Relaxed structures from a DFT study of these cases:
- bulk wurtzite Al0.67Sc0.33N; ordered alloy with zigzag chains of the rarer cation, stress-free
- bulk fcc Pt; stress-free
- a shorted capacitor of wurtzite Al0.67Sc0.33N (0001) between Pt(111) electrodes; 8 cation planes thick, ordered alloy with zigzag chains of the rarer cation, fcc Pt strained to fit the film, abrupt single-domain model

They can include metastable forms, forms that only their symmetry keeps from distorting, and reference structures, such as a clean host or a free molecule. Many lattices were held, and may come from another functional. Learned potentials proposed many of the starting structures, and made any amorphous part.

An electrode's bulk crystal (Pt), relaxed in r2SCAN+rVV10 with the lattice free:
{"group": "Fm-3m", "cell": {"a": 3.935}, "sites": [["Pt", "4b", 0, 0, 0.5]]}

A periodic stack of film and electrode (16 Al, 26 N, 20 Pt and 8 Sc atoms), relaxed in r2SCAN+rVV10 with its third lattice vector free:
70
Lattice="5.6364 0 0 -2.8182 4.9051 0 1.7232 0.632 31.9697" pbc="T T T"
N 2.902 1.775 1.865
N 0.082 3.123 1.865
N 2.674 4.902 1.967
Al 4.689 1.662 2.44
Al 1.871 3.236 2.438
Sc -0.891 4.902 2.366
N 4.617 1.765 4.325
N 1.799 3.129 4.324
N -0.8 4.9 4.521
Al 2.835 1.677 4.92
Al 0.016 3.218 4.921
Sc 2.755 4.9 4.87
N 2.914 1.774 6.803
N 0.095 3.119 6.803
N 2.684 4.898 7.021
Sc -0.86 4.899 7.337
Al 4.69 1.68 7.411
Al 1.872 3.212 7.412
N 4.611 1.78 9.286
N 1.794 3.111 9.287
N -0.786 4.899 9.509
Sc 2.746 4.899 9.802
Al 2.842 1.684 9.905
Al 0.023 3.208 9.903
N 2.925 1.792 11.782
N 0.105 3.099 11.778
N 2.664 4.898 11.963
Sc -0.867 4.896 12.234
Al 4.695 1.674 12.401
Al 1.873 3.218 12.396
N 4.631 1.774 14.295
N 1.805 3.116 14.285
N -0.778 4.895 14.349
Al 2.829 1.634 14.846
Sc 2.804 4.891 14.767
Al 0.015 3.258 14.864
N 2.875 1.706 16.726
N 0.053 3.199 16.762
N 2.68 4.887 16.944
Al 4.673 1.688 17.266
Al 1.855 3.185 17.303
Sc -0.924 4.918 17.544
N 4.497 2.222 19.116
N 1.687 2.397 19.118
Pt 3.063 1.377 20.195
Pt 5.942 1.394 20.213
Pt 4.5 3.916 20.227
Pt 1.686 3.975 20.326
Pt 1.696 0.595 22.493
Pt 4.514 0.638 22.508
Pt 0.29 3.067 22.578
Pt 3.099 3.069 22.579
Pt 1.697 2.272 24.809
Pt 4.515 2.267 24.783
Pt 0.295 4.729 24.785
Pt 3.108 4.725 24.782
Pt 5.872 1.445 26.987
Pt 3.133 1.509 27.009
Pt 4.572 3.875 27.021
Pt 1.713 3.929 27.089
Pt 1.681 0.657 29.047
Pt 4.336 0.616 29.431
Pt 0.372 2.969 29.356
Pt 3.194 3.232 29.361
N 0.658 2.482 31.368
N 3.478 3.685 31.377
N 3.833 0.632 31.551
Sc 7.316 0.63 31.709
Al 4.552 2.298 31.954
Al 1.732 3.867 31.957

A periodic stack of film and electrode (16 Al, 26 N, 20 Pt and 8 Sc atoms), relaxed in r2SCAN+rVV10 with its third lattice vector free:
70
Lattice="5.6364 0 0 -2.8182 4.9051 0 -2.4784 -1.5444 32.2305" pbc="T T T"
Al 2.782 1.655 0.058
N 0.162 3.021 1.809
N 2.986 1.805 1.886
N -0.157 -0.02 1.999
Sc 1.965 -0.041 2.243
Al -0.897 1.642 2.484
Al 1.91 3.215 2.465
N -0.971 1.762 4.35
N 1.836 3.11 4.338
N 2.068 -0.022 4.491
Sc -0.004 -0.021 4.839
Al 2.873 1.652 4.914
Al 0.058 3.218 4.93
N 2.949 1.762 6.802
N 0.132 3.112 6.812
N -0.095 -0.017 7.011
Sc 1.993 -0.015 7.323
Al -0.909 1.667 7.4
Al 1.911 3.205 7.402
N -0.987 1.767 9.282
N 1.833 3.103 9.284
N 2.068 -0.017 9.496
Sc -0.028 -0.017 9.783
Al 2.876 1.668 9.886
Al 0.058 3.202 9.884
N 2.955 1.771 11.765
N 0.136 3.099 11.764
N -0.106 -0.017 11.959
Sc 1.991 -0.018 12.245
Al -0.908 1.664 12.365
Al 1.91 3.206 12.365
N -0.981 1.764 14.248
N 1.838 3.105 14.248
N 2.072 -0.018 14.41
Sc -0.009 -0.018 14.733
Al 2.875 1.654 14.838
Al 0.056 3.215 14.836
N -2.69 1.754 16.725
N 0.126 3.112 16.719
N -0.119 -0.02 16.909
Sc 1.981 -0.02 17.331
Al -0.908 1.661 17.337
Al 1.906 3.205 17.331
Pt 0.199 0.006 19.694
Pt -1.206 2.44 19.729
Pt 1.602 2.461 19.727
Pt 3.021 0.004 19.816
Pt -1.218 -0.837 22.039
Pt 1.572 -0.817 22.033
Pt -2.644 1.648 22.038
Pt 0.158 1.613 22.043
Pt -1.251 0.814 24.291
Pt 1.554 0.812 24.274
Pt -2.659 3.279 24.288
Pt 0.131 3.254 24.252
Pt -2.678 -0.03 26.449
Pt -4.123 2.403 26.474
Pt 0.138 0.034 26.59
Pt -1.3 2.418 26.584
Pt -1.223 -0.959 28.684
Pt 1.529 -0.873 28.752
Pt -2.668 1.604 28.753
Pt -0.165 1.313 29.59
N 0.204 3.271 29.815
N 1.754 0.688 30.124
N 2.026 0.418 31.435
N -0.679 1.523 31.602
Sc 3.166 -1.517 31.994
N -0.457 -1.539 32.147
Al -2.434 1.754 32.192

A periodic stack of film and electrode (16 Al, 24 N, 20 Pt and 8 Sc atoms), relaxed in r2SCAN+rVV10 with its third lattice vector free:
68
Lattice="5.6364 0 0 -2.8182 4.9051 0 0.2834 1.6866 31.4815" pbc="T T T"
N 2.958 1.796 1.866
N 0.14 3.145 1.867
N 2.732 4.923 1.972
Al 4.745 1.684 2.444
Al 1.928 3.256 2.444
Sc -0.834 4.923 2.374
N 4.673 1.788 4.329
N 1.855 3.152 4.329
N -0.744 4.923 4.528
Al 2.891 1.701 4.928
Al 0.073 3.239 4.928
Sc 2.809 4.923 4.877
N 2.969 1.8 6.811
N 0.151 3.139 6.811
N 2.735 4.922 7.026
Sc -0.807 4.922 7.337
Al 4.744 1.703 7.425
Al 1.926 3.237 7.425
N 4.666 1.802 9.301
N 1.848 3.137 9.301
N -0.733 4.922 9.5
Sc 2.809 4.922 9.816
Al 2.892 1.701 9.911
Al 0.073 3.238 9.911
N 2.971 1.805 11.788
N 0.153 3.134 11.788
N 2.73 4.922 11.98
Sc -0.809 4.922 12.289
Al 4.745 1.7 12.4
Al 1.927 3.24 12.401
N 4.672 1.803 14.28
N 1.854 3.139 14.281
N -0.724 4.923 14.435
Sc 2.829 4.925 14.775
Al 2.891 1.689 14.881
Al 0.073 3.252 14.881
N 2.961 1.791 16.766
N 0.144 3.152 16.766
N 2.723 4.927 16.922
Al 4.745 1.691 17.38
Al 1.931 3.255 17.373
Sc -0.821 4.922 17.394
Pt 1.698 2.549 19.788
Pt 4.505 2.518 19.774
Pt 0.299 4.987 19.846
Pt 3.099 4.992 19.777
Pt 0.277 1.7 22.08
Pt 3.096 1.713 22.099
Pt -1.13 4.164 22.08
Pt 1.704 4.155 22.108
Pt 0.296 3.357 24.312
Pt 3.132 3.35 24.318
Pt -1.098 5.818 24.334
Pt 1.715 5.791 24.331
Pt 4.491 2.517 26.518
Pt 1.745 2.6 26.547
Pt 3.189 4.942 26.523
Pt 0.324 5 26.592
Pt 0.301 1.702 28.562
Pt -1.007 4.027 28.864
Pt 1.812 4.278 28.868
Pt 2.957 1.685 28.958
N -0.724 3.556 30.883
N 2.095 4.761 30.883
N 2.451 1.705 31.064
Sc 0.295 1.706 31.227
Al 3.17 3.375 31.468
Al 0.352 4.941 31.47
